Relaxed surfaces of Hg3Zr3Os4Hf3 (I4mm)

Miller indices refer to the conventional cell with roughly a = 3.2 Å, c = 47.9 Å. A slab's termination, or an adsorbate's site, needn't be the most stable one. Unless it was free, the lattice is the bulk crystal's, which may come from another functional.

A (001) slab (3 Hf, 3 Hg, 4 Os and 3 Zr atoms), relaxed in RPBE with the first 6 atoms held:
13
Lattice="3.252 0 0 0 3.252 0 0 0 36.9022" pbc="T T F"
Hg 0 0 6.284
Zr 1.626 1.626 8.333
Hg 0 0 10.376
Zr 1.626 1.626 12.618
Os 0 0 14.282
Hf 1.626 1.626 15.946
Os 0 0 17.602
Hf 1.626 1.626 19.253
Os 0 0 20.907
Hf 1.626 1.626 22.556
Os 0 0 24.222
Zr 1.626 1.626 25.893
Hg 0 0 28.061

A (001) slab with H added as an adsorbate (1 H, 12 Hf, 12 Hg, 16 Os and 12 Zr atoms), relaxed in RPBE with the first 24 atoms held:
53
Lattice="6.5039 0 0 0 6.5039 0 0 0 36.9022" pbc="T T F"
Hg 0 0 6.284
Hg 3.252 0 6.284
Hg 0 3.252 6.284
Hg 3.252 3.252 6.284
Zr 1.626 1.626 8.333
Zr 4.878 1.626 8.333
Zr 1.626 4.878 8.333
Zr 4.878 4.878 8.333
Hg 0 0 10.376
Hg 3.252 0 10.376
Hg 0 3.252 10.376
Hg 3.252 3.252 10.376
Zr 1.626 1.626 12.618
Zr 4.878 1.626 12.618
Zr 1.626 4.878 12.618
Zr 4.878 4.878 12.618
Os 0 0 14.282
Os 3.252 0 14.282
Os 0 3.252 14.282
Os 3.252 3.252 14.282
Hf 1.626 1.626 15.946
Hf 4.878 1.626 15.946
Hf 1.626 4.878 15.946
Hf 4.878 4.878 15.946
Os 0 0 17.607
Os 3.252 0 17.607
Os 0 3.252 17.607
Os 3.252 3.252 17.607
Hf 1.626 1.626 19.258
Hf 4.878 1.626 19.258
Hf 1.625 4.878 19.259
Hf 4.879 4.878 19.259
Os 0 0.001 20.913
Os 3.252 0 20.912
Os 0 3.251 20.913
Os 3.252 3.252 20.912
Hf 1.628 1.626 22.572
Hf 4.875 1.626 22.572
Hf 1.627 4.878 22.57
Hf 4.877 4.878 22.57
Os 0 3.258 24.226
Os 3.252 3.263 24.234
Os 0 6.498 24.226
Os 3.252 6.493 24.234
Zr 1.594 1.626 25.909
Zr 4.909 1.626 25.909
Zr 1.629 4.878 25.913
Zr 4.875 4.878 25.913
H 0 1.626 27.026
Hg 3.252 0.028 28.101
Hg 3.252 3.224 28.101
Hg 0 3.421 28.286
Hg 0 6.335 28.286

A (001) slab with H added as an adsorbate (1 H, 12 Hf, 12 Hg, 16 Os and 12 Zr atoms), relaxed in RPBE with the first 28 atoms held:
53
Lattice="6.5039 0 0 0 6.5039 0 0 0 36.9022" pbc="T T F"
Hg 0 0 6.339
Hg 3.252 0 6.339
Hg 0 3.252 6.339
Hg 3.252 3.252 6.339
Zr 1.626 1.626 8.505
Zr 4.878 1.626 8.505
Zr 1.626 4.878 8.505
Zr 4.878 4.878 8.505
Os 0 0 10.18
Os 3.252 0 10.18
Os 0 3.252 10.18
Os 3.252 3.252 10.18
Hf 1.626 1.626 11.84
Hf 4.878 1.626 11.84
Hf 1.626 4.878 11.84
Hf 4.878 4.878 11.84
Os 0 0 13.499
Os 3.252 0 13.499
Os 0 3.252 13.499
Os 3.252 3.252 13.499
Hf 1.626 1.626 15.148
Hf 4.878 1.626 15.148
Hf 1.626 4.878 15.148
Hf 4.878 4.878 15.148
Os 0 0 16.801
Os 3.252 0 16.801
Os 0 3.252 16.801
Os 3.252 3.252 16.801
Hf 1.625 1.625 18.464
Hf 4.877 1.625 18.465
Hf 1.625 4.877 18.465
Hf 4.878 4.878 18.466
Os 3.252 3.252 20.12
Os 6.502 3.252 20.12
Os 3.252 6.502 20.12
Os 6.502 6.502 20.12
Zr 1.622 1.622 21.791
Zr 4.874 1.626 21.797
Zr 1.626 4.874 21.797
Zr 4.877 4.877 21.808
Hg 0.027 0.027 24.046
Hg 3.214 0.026 24.048
Hg 0.026 3.214 24.048
Hg 3.214 3.214 24.051
Zr 4.882 1.611 26.056
Zr 1.611 4.882 26.056
Zr 4.865 4.865 26.071
Zr 1.625 1.625 26.322
Hg 3.312 3.312 28.127
Hg 6.425 3.311 28.128
Hg 3.311 6.425 28.128
Hg 6.43 6.43 28.129
H 1.66 1.66 28.377
